Relaxed structures from a DFT study of a free-standing (110) film of 8 cation layers cut from cubic (Fm-3m) HfO2; bare

They can include metastable forms, forms that only their symmetry keeps from distorting, and reference structures, such as a clean host or a free molecule. Many lattices were held, and may come from another functional. Learned potentials proposed many of the starting structures, and made any amorphous part.

A film (16 Hf and 32 O atoms), relaxed in r2SCAN+rVV10:
48
Lattice="5.0398 0 0 0 7.1274 0 0 0 27" pbc="T T F"
O 3.043 1.78 7.003
O 3.043 5.344 7.003
O 0.399 1.781 7.069
O 0.399 5.345 7.069
Hf 4.173 3.562 7.362
Hf 4.173 7.126 7.362
Hf 1.71 1.781 8.598
Hf 1.71 5.344 8.598
O 2.83 3.562 8.849
O 2.83 7.126 8.849
O 0.366 3.563 8.943
O 0.366 7.126 8.943
O 1.24 1.781 10.702
O 1.24 5.344 10.702
O 3.799 1.78 10.831
O 3.799 5.344 10.831
Hf 4.81 3.562 10.975
Hf 4.81 7.126 10.975
Hf 2.379 1.78 12.408
Hf 2.379 5.344 12.408
O 0.938 3.563 12.614
O 3.415 3.562 12.586
O 0.938 7.127 12.614
O 3.415 7.126 12.586
O 1.583 1.78 14.386
O 4.145 1.781 14.413
O 1.583 5.344 14.386
O 4.145 5.345 14.413
Hf 0.142 3.563 14.592
Hf 0.142 7.127 14.592
Hf 2.751 1.781 16.024
Hf 2.751 5.345 16.024
O 3.761 3.563 16.169
O 3.761 7.127 16.169
O 1.281 3.563 16.298
O 1.281 7.126 16.298
O 2.155 1.781 18.057
O 2.155 5.344 18.057
O 4.731 1.781 18.151
O 4.731 5.345 18.151
Hf 0.812 3.563 18.402
Hf 0.812 7.126 18.402
Hf 3.388 1.781 19.638
Hf 3.388 5.345 19.638
O 2.122 3.562 19.931
O 2.122 7.126 19.931
O 4.518 0 19.997
O 4.518 3.564 19.997

A film (16 Hf and 32 O atoms), relaxed in r2SCAN+rVV10:
48
Lattice="5.0398 0 0 0 7.1274 0 0 0 28.4" pbc="T T F"
O 0.614 1.927 6.99
O 3.279 6.131 7.33
Hf 4.751 0.258 7.808
O 0.676 5.336 7.793
Hf 4.817 3.471 7.881
O 3.434 1.836 7.97
Hf 2.287 5.662 8.999
O 1.148 0.391 9.309
O 3.327 3.95 9.275
O 0.812 3.165 9.556
Hf 2.504 1.967 9.715
O 3.699 7.101 9.764
O 1.258 5.46 10.865
O 3.818 2.158 11.26
Hf 0.085 7.061 11.276
Hf 0.208 3.691 11.525
O 1.335 1.622 11.601
O 4.021 5.282 11.794
O 1.675 3.769 12.91
O 4.158 0.305 13.132
Hf 2.723 1.799 13.119
O 1.644 6.892 13.332
O 4.135 3.345 13.538
Hf 2.909 5.299 13.47
O 1.614 1.946 14.862
Hf 0.389 7.119 14.93
O 4.166 5.526 15.066
Hf 0.203 3.492 15.281
O 1.64 4.987 15.268
O 4.194 1.523 15.491
O 1.502 0.009 16.606
O 3.856 3.67 16.8
Hf 2.728 1.6 16.875
O 1.299 3.134 17.14
Hf 2.604 5.356 17.124
O 3.779 6.957 17.534
O 1.179 5.318 18.636
Hf 5.025 3.325 18.685
O 3.335 2.124 18.843
O 0.808 1.341 19.124
O 3.668 4.899 19.092
Hf 4.806 6.758 19.401
O 0.916 3.454 20.43
Hf 2.298 1.821 20.518
Hf 2.232 5.034 20.593
O 3.195 7.082 20.607
O 0.758 6.287 21.069
O 3.136 3.364 21.41

A film (16 Hf and 32 O atoms), relaxed in r2SCAN+rVV10:
48
Lattice="5.0398 0 0 0 7.1274 0 0 0 27.2" pbc="T T F"
O 3.009 1.773 7.007
O 3.009 5.336 7.007
O 0.361 1.774 7.077
O 0.361 5.337 7.077
Hf 4.141 3.555 7.378
Hf 4.141 7.119 7.378
Hf 1.678 1.773 8.594
Hf 1.678 5.337 8.594
O 2.788 3.555 8.848
O 2.788 7.118 8.848
O 0.332 3.555 8.964
O 0.332 7.119 8.964
O 1.253 1.773 10.718
O 1.253 5.337 10.718
O 3.834 1.774 10.827
O 3.834 5.337 10.827
Hf 4.856 3.555 11.028
Hf 4.856 7.119 11.028
Hf 2.432 1.774 12.379
Hf 2.432 5.338 12.379
O 3.46 3.556 12.583
O 3.46 7.119 12.583
O 0.997 3.556 12.674
O 0.997 7.12 12.674
O 1.885 1.774 14.424
O 1.885 5.338 14.424
O 4.476 1.775 14.616
O 4.476 5.338 14.616
Hf 0.587 3.556 14.764
Hf 0.587 7.12 14.764
Hf 3.113 1.774 16.113
Hf 3.113 5.338 16.113
O 1.967 3.557 16.251
O 1.967 7.12 16.251
O 4.415 3.557 16.489
O 4.415 7.12 16.489
O 3.436 1.775 18.214
O 3.436 5.339 18.214
O 0.851 1.774 18.356
O 0.851 5.338 18.356
Hf 4.792 3.557 18.612
Hf 4.792 7.12 18.612
Hf 2.215 1.774 19.81
Hf 2.215 5.338 19.81
O 3.473 3.557 20.119
O 3.473 7.12 20.119
O 1.085 3.556 20.193
O 1.085 7.12 20.193

A film (16 Hf and 32 O atoms), relaxed in r2SCAN+rVV10:
48
Lattice="5.0398 0 0 0 7.1274 0 0 0 27" pbc="T T F"
O 2.041 1.78 6.993
O 2.041 5.344 6.993
O 4.686 1.779 7.057
O 4.686 5.342 7.057
Hf 0.912 3.561 7.353
Hf 0.912 7.125 7.353
Hf 3.376 1.779 8.585
Hf 3.376 5.343 8.585
O 2.259 3.561 8.836
O 2.259 7.125 8.836
O 4.721 3.561 8.936
O 4.721 7.124 8.936
O 3.831 1.779 10.695
O 3.831 5.343 10.695
O 1.267 1.78 10.82
O 1.267 5.343 10.82
Hf 0.254 3.562 10.976
Hf 0.254 7.125 10.976
Hf 2.683 1.78 12.392
Hf 2.683 5.343 12.392
O 1.648 3.561 12.576
O 4.122 3.561 12.614
O 1.648 7.125 12.576
O 4.122 7.124 12.614
O 0.859 1.779 14.427
O 3.425 1.78 14.388
O 0.859 5.343 14.427
O 3.425 5.343 14.388
Hf 4.865 3.561 14.61
Hf 4.865 7.125 14.61
Hf 2.254 1.779 16.026
Hf 2.254 5.343 16.026
O 1.241 3.561 16.182
O 1.241 7.125 16.182
O 3.718 3.561 16.307
O 3.718 7.125 16.307
O 2.834 1.779 18.065
O 2.834 5.343 18.065
O 0.257 1.779 18.165
O 0.257 5.342 18.165
Hf 4.18 3.561 18.415
Hf 4.18 7.124 18.415
Hf 1.604 1.779 19.648
Hf 1.604 5.342 19.648
O 2.87 3.561 19.944
O 2.87 7.125 19.944
O 0.475 3.56 20.007
O 0.475 7.124 20.007
